Relaxed structures: Cmcm ScGe(001) on P3121 Te(10-10)

7 cells of ScGe(001) on 5 of Te(10-10), with [5-10] along [2-423]; the film is strained by −1.1% and −4.9% in the plane and +2.3% along its normal. The learned potential PET-MAD placed the film on the substrate, for up to three pairs of terminations. DFT then relaxed up to 6 Å on each side of the interface, with the rest of the substrate held and the rest of the film rigid, and the same atoms of each slab alone.

The interface (49 Ge, 49 Sc and 90 Te atoms), relaxed in r2SCAN+rVV10:
188
Lattice="-8.9331 5.9503 0 -4.4666 -11.9007 0 0 0 50.4" pbc="T T F"
Te -10.651 -6.063 7.477
Te -6.184 -6.063 7.477
Te -10.651 -0.113 7.477
Te -6.185 -0.113 7.477
Te -1.718 -0.113 7.477
Te -12.331 -4.049 8.39
Te -7.864 -4.049 8.39
Te -3.398 -4.049 8.39
Te -7.864 1.902 8.39
Te -3.398 1.902 8.39
Te -6.116 -8.024 9.502
Te -10.583 -2.074 9.502
Te -6.116 -2.074 9.502
Te -1.65 -2.074 9.502
Te -6.116 3.876 9.502
Te -12.827 -5.965 11.398
Te -8.361 -5.965 11.398
Te -3.894 -5.965 11.398
Te -8.361 -0.014 11.398
Te -3.894 -0.014 11.398
Te -5.651 -9.917 12.411
Te -10.118 -3.967 12.411
Te -5.651 -3.967 12.411
Te -10.118 1.983 12.411
Te -5.651 1.983 12.411
Te -8.341 -7.934 13.437
Te -3.874 -7.934 13.437
Te -8.341 -1.983 13.437
Te -3.874 -1.983 13.437
Te -8.341 3.967 13.437
Te -10.574 -5.95 15.253
Te -6.107 -5.95 15.253
Te -10.574 0 15.253
Te -6.107 0 15.253
Te -1.641 0 15.253
Te -12.351 -3.967 16.279
Te -7.885 -3.967 16.279
Te -3.418 -3.967 16.279
Te -7.885 1.983 16.279
Te -3.418 1.983 16.279
Te -6.107 -7.934 17.305
Te -10.574 -1.983 17.305
Te -6.107 -1.983 17.305
Te -1.641 -1.983 17.305
Te -6.107 3.967 17.305
Te -12.807 -5.95 19.121
Te -8.341 -5.95 19.121
Te -3.874 -5.95 19.121
Te -8.341 0 19.121
Te -3.874 0 19.121
Te -5.651 -9.917 20.147
Te -10.118 -3.967 20.147
Te -5.651 -3.967 20.147
Te -10.118 1.983 20.147
Te -5.651 1.983 20.147
Te -8.341 -7.934 21.174
Te -3.874 -7.934 21.174
Te -8.341 -1.983 21.174
Te -3.874 -1.983 21.174
Te -8.341 3.967 21.174
Te -10.574 -5.95 22.99
Te -6.107 -5.95 22.99
Te -10.574 0 22.99
Te -6.107 0 22.99
Te -1.641 0 22.99
Te -12.351 -3.967 24.016
Te -7.885 -3.967 24.016
Te -3.418 -3.967 24.016
Te -7.885 1.983 24.016
Te -3.418 1.983 24.016
Te -6.231 -7.877 25.027
Te -10.51 -2.017 24.964
Te -1.542 -1.993 25.044
Te -5.856 -1.925 25.06
Te -10.618 -7.697 25.304
Te -8.903 -4.867 26.472
Te -4.012 -0.292 26.744
Te -8.405 0.035 26.793
Te -8.094 5.294 26.865
Te -5.23 -4.618 26.99
Te -6.115 1.293 27.721
Te -3.151 -5.822 28.4
Te -4.451 -8.268 28.722
Te -10.686 -5.309 29.161
Te -8.973 -1.513 29.154
Te -1.534 0.46 29.178
Te -8.5 -8.481 29.281
Te -6.755 -4.934 29.339
Te -9.202 2.612 29.331
Te -4.401 -1.623 29.769
Sc -4.688 -6.247 30.938
Sc -11.868 -3.439 30.984
Sc -6.871 -2.622 31.027
Sc -1.728 -1.791 31.202
Sc -3.569 1.363 31.199
Sc -9.973 -7.073 31.281
Ge -9.128 -4.325 31.298
Ge -6.075 0.113 31.319
Sc -8.717 0.556 31.251
Ge -7.101 -7.712 31.377
Ge -3.813 -3.638 31.355
Ge -11.011 -0.911 31.387
Ge -7.83 3.399 31.419
Ge -5.103 -10.996 31.517
Ge -8.623 -8.54 33.232
Sc -7.704 -5.711 33.239
Ge -10.569 -5.084 33.229
Ge -5.468 -4.205 33.163
Sc -4.532 -1.46 33.229
Ge -7.359 -0.86 33.246
Sc -5.788 -9.103 33.347
Ge -3.541 -7.656 33.263
Sc -2.585 -4.905 33.333
Sc -9.634 -2.319 33.281
Ge -2.284 -0.006 33.261
Sc -6.422 1.925 33.334
Ge -9.298 2.559 33.258
Sc -8.35 5.317 33.37
Ge -5.25 -11.046 35.209
Ge -7.178 -7.633 35.177
Sc -10.03 -7.076 35.195
Sc -4.939 -6.214 35.187
Ge -9.082 -4.268 35.163
Sc -11.946 -3.671 35.218
Ge -4.015 -3.416 35.173
Sc -6.845 -2.823 35.19
Sc -1.752 -1.969 35.222
Ge -11.002 -0.87 35.215
Ge -5.882 -0.015 35.211
Sc -8.751 0.565 35.222
Sc -3.65 1.423 35.224
Ge -7.815 3.378 35.196
Sc -5.873 -9.142 37.122
Ge -8.72 -8.573 37.124
Ge -3.615 -7.723 37.124
Sc -7.787 -5.742 37.122
Ge -10.634 -5.173 37.124
Sc -2.683 -4.891 37.122
Ge -5.53 -4.323 37.124
Sc -9.701 -2.341 37.122
Sc -4.597 -1.491 37.122
Ge -7.444 -0.922 37.124
Ge -2.339 -0.072 37.124
Sc -6.511 1.909 37.122
Ge -9.358 2.478 37.124
Sc -8.425 5.309 37.122
Ge -5.331 -11.092 39.021
Ge -7.245 -7.692 39.021
Sc -10.102 -7.114 39.021
Sc -4.998 -6.264 39.021
Ge -9.16 -4.292 39.021
Sc -12.017 -3.714 39.021
Ge -4.055 -3.442 39.021
Sc -6.912 -2.863 39.021
Sc -1.808 -2.013 39.021
Ge -11.074 -0.892 39.021
Ge -5.969 -0.042 39.021
Sc -8.826 0.537 39.021
Sc -3.722 1.387 39.021
Ge -7.884 3.359 39.021
Sc -5.914 -9.176 40.967
Ge -8.745 -8.575 40.958
Ge -3.641 -7.724 40.958
Sc -7.828 -5.776 40.967
Ge -10.66 -5.174 40.958
Sc -2.723 -4.926 40.967
Ge -5.555 -4.324 40.958
Sc -9.742 -2.376 40.967
Sc -4.637 -1.526 40.967
Ge -7.469 -0.924 40.958
Ge -2.365 -0.074 40.958
Sc -6.552 1.874 40.967
Ge -9.384 2.476 40.958
Sc -8.466 5.274 40.967
Sc -10.115 -7.119 42.828
Sc -5.01 -6.269 42.828
Sc -12.029 -3.719 42.828
Sc -6.924 -2.869 42.828
Sc -1.82 -2.019 42.828
Sc -8.839 0.532 42.828
Sc -3.734 1.382 42.828
Ge -7.433 -7.82 42.972
Ge -9.347 -4.419 42.972
Ge -4.243 -3.569 42.972
Ge -11.261 -1.019 42.972
Ge -6.157 -0.169 42.972
Ge -1.052 0.681 42.972
Ge -8.071 3.231 42.972

The strained slab of Cmcm ScGe(001) alone (49 Ge and 49 Sc atoms), relaxed in r2SCAN+rVV10:
98
Lattice="-8.9331 5.9503 0 -4.4666 -11.9007 0 0 0 25.6" pbc="T T F"
Ge -5.516 -11.164 6.928
Ge -7.43 -7.764 6.928
Ge -9.344 -4.363 6.928
Ge -4.24 -3.513 6.928
Ge -11.259 -0.963 6.928
Ge -6.154 -0.113 6.928
Ge -8.068 3.287 6.928
Sc -10.136 -7.056 7.084
Sc -5.031 -6.206 7.084
Sc -12.05 -3.656 7.084
Sc -6.946 -2.805 7.084
Sc -1.841 -1.955 7.084
Sc -8.86 0.595 7.084
Sc -3.755 1.445 7.084
Sc -5.903 -9.102 8.941
Ge -8.726 -8.491 8.933
Ge -3.622 -7.641 8.933
Sc -7.818 -5.702 8.941
Ge -10.64 -5.091 8.933
Sc -2.713 -4.851 8.941
Ge -5.536 -4.241 8.933
Sc -9.732 -2.301 8.941
Sc -4.627 -1.451 8.941
Ge -7.45 -0.841 8.933
Ge -2.345 0.01 8.933
Sc -6.541 1.949 8.941
Ge -9.364 2.56 8.933
Sc -8.456 5.349 8.941
Ge -5.287 -11.003 10.887
Ge -7.202 -7.603 10.887
Sc -10.072 -7.032 10.886
Sc -4.967 -6.181 10.886
Ge -9.116 -4.203 10.887
Sc -11.986 -3.631 10.886
Ge -4.011 -3.353 10.887
Sc -6.881 -2.781 10.886
Sc -1.777 -1.931 10.886
Ge -11.03 -0.803 10.887
Ge -5.926 0.047 10.887
Sc -8.796 0.619 10.886
Sc -3.691 1.469 10.886
Ge -7.84 3.448 10.887
Sc -5.864 -9.068 12.8
Ge -8.711 -8.499 12.802
Ge -3.607 -7.649 12.802
Sc -7.779 -5.668 12.8
Ge -10.626 -5.099 12.802
Sc -2.674 -4.818 12.8
Ge -5.521 -4.249 12.802
Sc -9.693 -2.268 12.8
Sc -4.588 -1.417 12.8
Ge -7.435 -0.849 12.802
Ge -2.331 0.002 12.802
Sc -6.502 1.983 12.8
Ge -9.35 2.552 12.802
Sc -8.417 5.383 12.8
Ge -5.323 -11.018 14.698
Ge -7.237 -7.618 14.698
Sc -10.094 -7.04 14.699
Sc -4.989 -6.19 14.699
Ge -9.151 -4.218 14.698
Sc -12.008 -3.64 14.699
Ge -4.046 -3.368 14.698
Sc -6.903 -2.79 14.699
Sc -1.799 -1.94 14.699
Ge -11.065 -0.818 14.698
Ge -5.961 0.032 14.698
Sc -8.818 0.611 14.699
Sc -3.713 1.461 14.699
Ge -7.875 3.432 14.698
Sc -5.905 -9.103 16.645
Ge -8.737 -8.501 16.636
Ge -3.632 -7.651 16.636
Sc -7.819 -5.702 16.645
Ge -10.651 -5.101 16.636
Sc -2.715 -4.852 16.645
Ge -5.546 -4.251 16.636
Sc -9.733 -2.302 16.645
Sc -4.629 -1.452 16.645
Ge -7.461 -0.85 16.636
Ge -2.356 0 16.636
Sc -6.543 1.948 16.645
Ge -9.375 2.55 16.636
Sc -8.457 5.348 16.645
Sc -10.106 -7.045 18.505
Sc -5.002 -6.195 18.505
Sc -12.02 -3.645 18.505
Sc -6.916 -2.795 18.505
Sc -1.811 -1.945 18.505
Sc -8.83 0.605 18.505
Sc -3.725 1.455 18.505
Ge -5.51 -11.146 18.65
Ge -7.424 -7.746 18.65
Ge -9.339 -4.346 18.65
Ge -4.234 -3.496 18.65
Ge -11.253 -0.945 18.65
Ge -6.148 -0.095 18.65
Ge -8.062 3.305 18.65
